Relaxed structures from a DFT study of the (10-13)[1-210] symmetric tilt grain boundary in AlB2-type TiB2

They can include metastable forms and reference structures, such as a clean host or a free molecule. Learned potentials proposed many of the starting structures, and made any amorphous part.

One form of the boundary (52 B and 26 Ti atoms), relaxed in r2SCAN:
78
Lattice="3.0248 0 0 -1.5124 8.4935 0 0 0 26.4307" pbc="T T T"
B 1.512 5.654 0.555
Ti 1.512 1.819 0.719
B 0 6.457 0.878
B 0 8.069 1.535
Ti 0 4.242 1.734
B 0 0.405 1.832
B 0 2.021 2.565
Ti 1.512 6.657 2.721
B 1.512 2.827 2.919
B 1.512 4.463 3.496
Ti 1.512 0.556 3.558
B 0 5.255 3.921
Ti 0 3.116 4.837
B 0 6.861 4.837
B 1.512 7.765 4.837
B 0 5.255 5.754
Ti 1.512 0.556 6.117
B 1.512 4.463 6.179
B 1.512 2.827 6.756
Ti 1.512 6.657 6.954
B 0 2.021 7.11
B 0 0.405 7.842
Ti 0 4.242 7.941
B 0 8.069 8.14
B 0 6.457 8.797
Ti 1.512 1.819 8.956
B 1.512 5.654 9.12
B 1.512 4.038 9.776
Ti 1.512 7.874 9.957
B 0 3.23 10.115
B 0 1.618 10.784
Ti 0 5.457 10.95
B 1.512 0.807 11.107
B 0 7.687 11.783
Ti 1.512 3.036 11.94
B 1.512 6.876 12.106
B 1.512 5.263 12.775
Ti 0 0.619 12.933
B 0 4.456 13.114
B 0 2.84 13.77
Ti 0 6.675 13.934
B 1.512 2.037 14.093
B 1.512 0.425 14.75
Ti 1.512 4.251 14.949
B 1.512 8.089 15.048
B 1.512 6.472 15.78
Ti 0 1.836 15.936
B 0 5.666 16.134
B 0 4.03 16.712
Ti 0 7.938 16.774
B 1.512 3.239 17.136
B 0 0.729 18.053
B 1.512 1.632 18.053
Ti 1.512 5.378 18.053
B 1.512 3.239 18.969
Ti 0 7.938 19.332
B 0 4.03 19.394
B 0 5.666 19.971
Ti 0 1.836 20.169
B 1.512 6.472 20.325
B 1.512 8.089 21.058
Ti 1.512 4.251 21.156
B 1.512 0.425 21.355
B 1.512 2.037 22.012
Ti 0 6.675 22.171
B 0 2.84 22.335
B 0 4.456 22.992
Ti 0 0.619 23.173
B 1.512 5.263 23.33
B 1.512 6.876 24
Ti 1.512 3.036 24.166
B 0 7.687 24.322
B 1.512 0.807 24.999
Ti 0 5.457 25.155
B 0 1.618 25.321
B 0 3.23 25.991
Ti 1.512 7.874 26.148
B 1.512 4.038 26.329

The cleaved cell (52 B and 26 Ti atoms, net moment 0.6 μB), relaxed in r2SCAN:
78
Lattice="3.0248 0 0 -1.5124 8.4935 0 0 0 39.4307" pbc="T T F"
Ti 0.003 3.065 7.236
B 1.516 7.702 7.173
B 0.003 6.919 7.35
B 0.003 5.266 7.912
Ti 1.516 0.564 8.129
B 1.516 4.461 8.233
B 1.516 2.832 8.936
Ti 1.516 6.646 9.156
B 0.003 2.011 9.267
B 0.003 0.397 9.956
Ti 0.003 4.24 10.11
B 0.003 8.083 10.287
B 0.003 6.467 10.956
Ti 1.516 1.824 11.109
B 1.516 5.658 11.281
B 1.516 4.043 11.944
Ti 1.516 7.89 12.113
B 0.003 3.236 12.271
B 0.003 1.623 12.939
Ti 0.003 5.459 13.108
B 1.516 0.815 13.268
B 0.003 7.691 13.938
Ti 1.516 3.041 14.097
B 1.516 6.882 14.262
B 1.516 5.268 14.935
Ti 0.003 0.623 15.089
B 0.003 4.459 15.271
B 0.003 2.844 15.929
Ti 0.003 6.68 16.091
B 1.516 2.042 16.253
B 1.516 0.429 16.906
Ti 1.516 4.257 17.108
B 1.516 8.094 17.207
B 1.516 6.475 17.939
Ti 0.003 1.838 18.099
B 0.003 5.669 18.29
B 0.003 4.033 18.87
Ti 0.003 7.941 18.937
B 1.516 3.242 19.293
B 0.003 0.734 20.212
B 1.516 1.637 20.211
Ti 1.516 5.38 20.213
B 1.516 3.24 21.129
Ti 0.003 7.939 21.483
B 0.003 4.031 21.552
B 0.003 5.667 22.134
Ti 0.003 1.836 22.326
B 1.516 6.473 22.484
B 1.516 8.09 23.216
Ti 1.516 4.253 23.314
B 1.516 0.424 23.517
B 1.516 2.037 24.169
Ti 0.003 6.676 24.332
B 0.003 2.84 24.493
B 0.003 4.456 25.154
Ti 0.003 0.62 25.336
B 1.516 5.264 25.488
B 1.516 6.879 26.161
Ti 1.516 3.031 26.323
B 0.003 7.688 26.487
B 1.516 0.807 27.161
Ti 0.003 5.46 27.313
B 0.003 1.614 27.487
B 0.003 3.228 28.148
Ti 1.516 7.886 28.322
B 1.516 4.036 28.475
B 1.516 5.652 29.142
Ti 1.516 1.81 29.322
B 0.003 6.461 29.472
B 0.003 8.074 30.163
Ti 0.003 4.216 30.273
B 0.003 0.402 30.494
B 0.003 2.031 31.198
Ti 1.516 6.628 31.3
B 1.516 2.836 31.521
B 1.516 4.489 32.081
Ti 1.516 0.634 32.193
B 0.003 5.272 32.258

The cleaved cell (52 B and 26 Ti atoms, net moment 2.7 μB), relaxed in r2SCAN:
78
Lattice="3.0248 0 0 -1.5124 8.4935 0 0 0 39.4307" pbc="T T F"
Ti 0.003 3.071 6.745
B 0.003 5.259 7.556
Ti 1.516 0.639 7.675
B 1.516 4.509 7.68
B 1.516 2.835 8.431
Ti 1.516 6.62 8.631
B 0.003 2.013 8.765
B 0.003 0.374 9.412
Ti 0.003 4.218 9.638
B 0.003 8.06 9.743
B 0.003 6.454 10.437
Ti 1.516 1.804 10.588
B 1.516 5.645 10.77
B 1.516 4.035 11.448
Ti 1.516 7.88 11.586
B 0.003 3.226 11.767
B 0.003 1.612 12.426
Ti 0.003 5.455 12.601
B 1.516 0.804 12.751
B 0.003 7.684 13.423
Ti 1.516 3.031 13.595
B 1.516 6.875 13.75
B 1.516 5.262 14.426
Ti 0.003 0.616 14.578
B 0.003 4.453 14.759
B 0.003 2.837 15.421
Ti 0.003 6.674 15.581
B 1.516 2.034 15.745
B 1.516 0.422 16.397
Ti 1.516 4.251 16.599
B 1.516 8.088 16.698
B 1.516 6.471 17.43
Ti 0.003 1.833 17.586
B 0.003 5.664 17.781
B 0.003 4.029 18.363
Ti 0.003 7.937 18.43
B 1.516 3.238 18.785
B 0.003 0.731 19.703
B 1.516 1.634 19.703
Ti 1.516 5.378 19.702
B 1.516 3.238 20.62
B 0.003 4.03 21.044
Ti 0.003 7.941 20.976
B 0.003 5.666 21.625
Ti 0.003 1.836 21.817
B 1.516 6.473 21.976
B 1.516 8.091 22.708
Ti 1.516 4.253 22.805
B 1.516 0.426 23.01
B 1.516 2.038 23.662
Ti 0.003 6.676 23.824
B 0.003 2.841 23.987
B 0.003 4.456 24.643
Ti 0.003 0.62 24.83
B 1.516 5.264 24.979
B 1.516 6.88 25.65
Ti 1.516 3.035 25.821
B 0.003 7.69 25.975
B 1.516 0.813 26.648
Ti 0.003 5.459 26.803
B 0.003 1.621 26.979
B 0.003 3.235 27.644
Ti 1.516 7.891 27.802
B 1.516 4.042 27.979
B 1.516 5.662 28.628
Ti 1.516 1.824 28.807
B 0.003 6.473 28.955
B 0.003 8.096 29.628
Ti 0.003 4.237 29.808
B 0.003 0.421 29.964
B 0.003 2.045 30.664
Ti 1.516 6.623 30.769
B 1.516 2.841 30.983
B 1.516 4.462 31.576
Ti 1.516 0.59 31.795
B 0.003 5.284 31.887
B 0.003 6.962 32.479
B 1.516 7.756 32.685
